Relaxed surfaces of Cr2TiO5 (Cmcm)

Miller indices refer to the conventional cell with roughly a = 3.8 Å, b = 9.6 Å, c = 9.7 Å. A slab's termination, or an adsorbate's site, needn't be the most stable one. Unless it was free, the lattice is the bulk crystal's, which may come from another functional.

A (110) slab (12 Cr, 30 O and 6 Ti atoms, net moment 36 μB), relaxed in r2SCAN+U:
48
Lattice="5.1445 0 0 0 9.6677 0 0 0 24.0449" pbc="T T F"
O 1.064 0.775 7.373
O 1.064 4.059 7.373
O 1.683 7.251 7.756
Ti 1.914 2.417 7.93
Cr 2.466 5.357 8.041
Cr 2.466 9.145 8.041
O 3.333 1.171 8.24
O 3.333 3.663 8.24
O 4.224 5.968 8.54
O 4.224 8.534 8.54
Cr 5.021 0.589 8.949
Cr 5.021 4.245 8.949
Ti 0.344 7.251 9.029
O 0.755 2.417 9.428
O 1.369 5.448 9.579
O 1.369 9.054 9.579
O 4.648 0.666 10.912
O 4.648 4.168 10.912
O 0.168 7.251 11.119
Ti 0.565 2.417 11.444
Cr 1.025 5.391 11.515
Cr 1.025 9.111 11.515
O 1.832 1.159 11.892
O 1.832 3.675 11.892
O 2.749 5.993 12.153
O 2.749 8.509 12.153
Cr 3.557 0.557 12.53
Cr 3.557 4.277 12.53
Ti 4.017 7.251 12.601
O 4.414 2.417 12.925
O 5.079 5.5 13.133
O 5.079 9.002 13.133
O 3.212 0.614 14.466
O 3.212 4.22 14.466
O 3.827 7.251 14.617
Ti 4.238 2.417 15.016
Cr 4.706 5.423 15.096
Cr 4.706 9.079 15.096
O 0.357 1.134 15.505
O 0.357 3.7 15.505
O 1.248 6.004 15.805
O 1.248 8.497 15.805
Cr 2.115 0.523 16.003
Cr 2.115 4.311 16.003
Ti 2.668 7.251 16.114
O 2.899 2.417 16.289
O 3.517 5.609 16.672
O 3.517 8.892 16.672

A (100) slab (24 Cr, 60 O and 12 Ti atoms, net moment 72 μB), relaxed in r2SCAN+U:
96
Lattice="9.549 0 0 0 9.6677 0 0 0 24.2787" pbc="T T F"
O 9.096 1.154 7.22
O 9.096 3.68 7.22
O 0.454 5.988 7.22
O 0.454 8.514 7.22
O 6.659 0.79 7.331
O 6.659 4.043 7.331
O 2.89 5.624 7.331
O 2.89 8.877 7.331
Cr 1.353 0.541 7.413
Cr 1.353 4.293 7.413
Cr 8.196 5.375 7.413
Cr 8.196 9.126 7.413
O 2.185 2.417 7.455
Ti 7.652 2.417 7.53
Ti 1.897 7.251 7.53
O 7.364 7.251 7.455
Cr 6.136 0.577 9.238
O 4.285 1.146 9.198
Ti 2.94 2.417 9.153
O 4.285 3.688 9.198
Cr 6.136 4.256 9.238
Cr 3.413 5.411 9.238
O 5.264 5.98 9.198
Ti 6.609 7.251 9.153
O 5.264 8.521 9.198
Cr 3.413 9.09 9.238
O 1.776 0.602 9.257
O 7.138 2.417 9.346
O 1.776 4.231 9.257
O 7.773 5.436 9.257
O 2.411 7.251 9.346
O 7.773 9.065 9.257
O 2.3 2.417 11.144
O 7.249 7.251 11.144
Cr 1.364 0.556 11.187
O 6.549 0.663 11.188
O 9.074 1.16 11.219
O 9.074 3.674 11.219
O 6.549 4.17 11.188
Cr 1.364 4.278 11.187
Cr 8.185 5.39 11.187
O 3 5.497 11.188
O 0.475 5.994 11.219
O 0.475 8.507 11.219
O 3 9.004 11.188
Cr 8.185 9.112 11.187
Ti 7.73 2.417 11.282
Ti 1.819 7.251 11.282
Ti 2.955 2.417 12.997
Ti 6.594 7.251 12.997
Cr 6.138 0.556 13.092
O 1.774 0.663 13.09
O 4.3 1.16 13.06
O 7.074 2.417 13.134
O 4.3 3.674 13.06
O 1.774 4.17 13.09
Cr 6.138 4.278 13.092
Cr 3.411 5.39 13.092
O 7.775 5.497 13.09
O 5.249 5.994 13.06
O 2.475 7.251 13.134
O 5.249 8.507 13.06
O 7.775 9.004 13.09
Cr 3.411 9.112 13.092
O 2.363 2.417 14.932
O 7.186 7.251 14.932
Cr 1.361 0.577 15.041
O 6.55 0.602 15.022
O 6.55 4.231 15.022
Cr 1.361 4.256 15.041
O 2.999 5.436 15.022
Cr 8.188 5.411 15.041
O 2.999 9.065 15.022
Cr 8.188 9.09 15.041
O 9.059 1.146 15.081
Ti 7.715 2.417 15.126
O 9.059 3.688 15.081
O 0.49 5.98 15.081
Ti 1.834 7.251 15.126
O 0.49 8.521 15.081
Ti 2.877 2.417 16.749
Ti 6.672 7.251 16.749
O 6.959 2.417 16.824
O 2.59 7.251 16.824
Cr 6.127 0.541 16.866
O 1.884 0.79 16.947
O 1.884 4.043 16.947
Cr 6.127 4.293 16.866
Cr 3.422 5.375 16.866
O 7.665 5.624 16.947
O 7.665 8.877 16.947
Cr 3.422 9.126 16.866
O 4.321 1.154 17.059
O 4.321 3.68 17.059
O 5.228 5.988 17.059
O 5.228 8.514 17.059

A (011) slab (16 Cr, 40 O and 8 Ti atoms, net moment 48 μB), relaxed in r2SCAN+U:
64
Lattice="3.8315 0 0 0 13.5885 0 0 0 28.3749" pbc="T T F"
O 0 0.017 7.471
O 1.916 2.275 7.72
Ti 1.916 0.531 7.898
Cr 0 11.711 8.103
O 1.916 11.95 8.216
O 0 9.833 8.442
Cr 1.916 3.815 8.841
O 0 4.023 9.138
O 1.916 5.749 9.065
Cr 0 6.024 9.457
O 1.916 0.464 9.702
O 0 11.85 10.021
O 0 7.81 10.22
Ti 0 9.662 10.178
Cr 1.916 12.155 10.248
O 1.916 10.147 10.75
O 1.916 3.248 10.751
Ti 0 3.666 11.217
O 0 5.514 11.267
Cr 1.916 1.257 11.437
O 0 1.618 11.629
O 1.916 13.009 11.991
Cr 0 7.301 12.104
O 0 9.27 12.421
O 1.916 7.493 12.471
Cr 1.916 9.524 12.764
O 0 3.741 13.035
O 1.916 1.546 13.437
Cr 0 1.887 13.647
O 1.916 11.218 13.744
Ti 1.916 13.03 13.845
O 0 6.634 14.098
O 0 13.497 14.277
Ti 1.916 7.101 14.53
O 1.916 8.913 14.631
Cr 0 4.655 14.728
O 1.916 4.996 14.938
O 0 2.802 15.34
Cr 1.916 10.608 15.611
O 1.916 12.638 15.904
O 0 10.861 15.954
Cr 0 12.831 16.271
O 1.916 7.122 16.384
O 0 4.925 16.746
Cr 1.916 5.285 16.938
O 0 1.029 17.108
Ti 0 2.877 17.158
O 1.916 3.295 17.624
O 1.916 9.984 17.625
Cr 1.916 7.976 18.127
Ti 0 10.47 18.197
O 0 12.322 18.155
O 0 8.281 18.353
O 1.916 6.079 18.673
Cr 0 0.519 18.917
O 0 2.52 19.237
O 1.916 0.794 19.31
Cr 1.916 2.727 19.534
O 0 10.298 19.933
O 1.916 8.181 20.159
Cr 0 8.42 20.272
Ti 1.916 6.012 20.477
O 1.916 4.268 20.655
O 0 6.525 20.904

A (010) slab (12 Cr, 30 O and 6 Ti atoms, net moment 36 μB), relaxed in r2SCAN+U:
48
Lattice="3.8315 0 0 0 9.6677 0 0 0 28.0666" pbc="T T F"
O 0 1.03 7.336
O 0 3.804 7.336
Ti 0 2.417 8.435
Cr 0 5.336 8.366
Cr 0 9.165 8.366
O 1.916 5.524 8.639
O 1.916 8.977 8.639
O 0 7.251 9.212
O 1.916 2.417 9.25
O 0 0.637 9.895
O 0 4.197 9.895
Ti 1.916 7.251 9.856
Cr 1.916 0.609 10.275
Cr 1.916 4.225 10.275
O 1.916 5.975 11.169
O 1.916 8.527 11.169
O 1.916 1.168 12.126
O 1.916 3.666 12.126
Cr 1.916 5.391 13.009
Cr 1.916 9.11 13.009
O 0 5.496 13.421
O 0 9.005 13.421
Ti 1.916 2.417 13.479
O 1.916 7.251 13.961
O 0 2.417 14.105
O 1.916 0.662 14.646
O 1.916 4.172 14.646
Ti 0 7.251 14.588
Cr 0 0.558 15.058
Cr 0 4.276 15.058
O 0 6.002 15.941
O 0 8.499 15.941
O 0 1.141 16.898
O 0 3.693 16.898
Cr 0 5.443 17.791
Cr 0 9.058 17.791
Ti 0 2.417 18.21
O 1.916 5.471 18.171
O 1.916 9.031 18.171
O 0 7.251 18.816
O 1.916 2.417 18.855
O 0 0.69 19.428
O 0 4.144 19.428
Ti 1.916 7.251 19.632
Cr 1.916 0.503 19.701
Cr 1.916 4.331 19.701
O 1.916 5.864 20.731
O 1.916 8.638 20.731
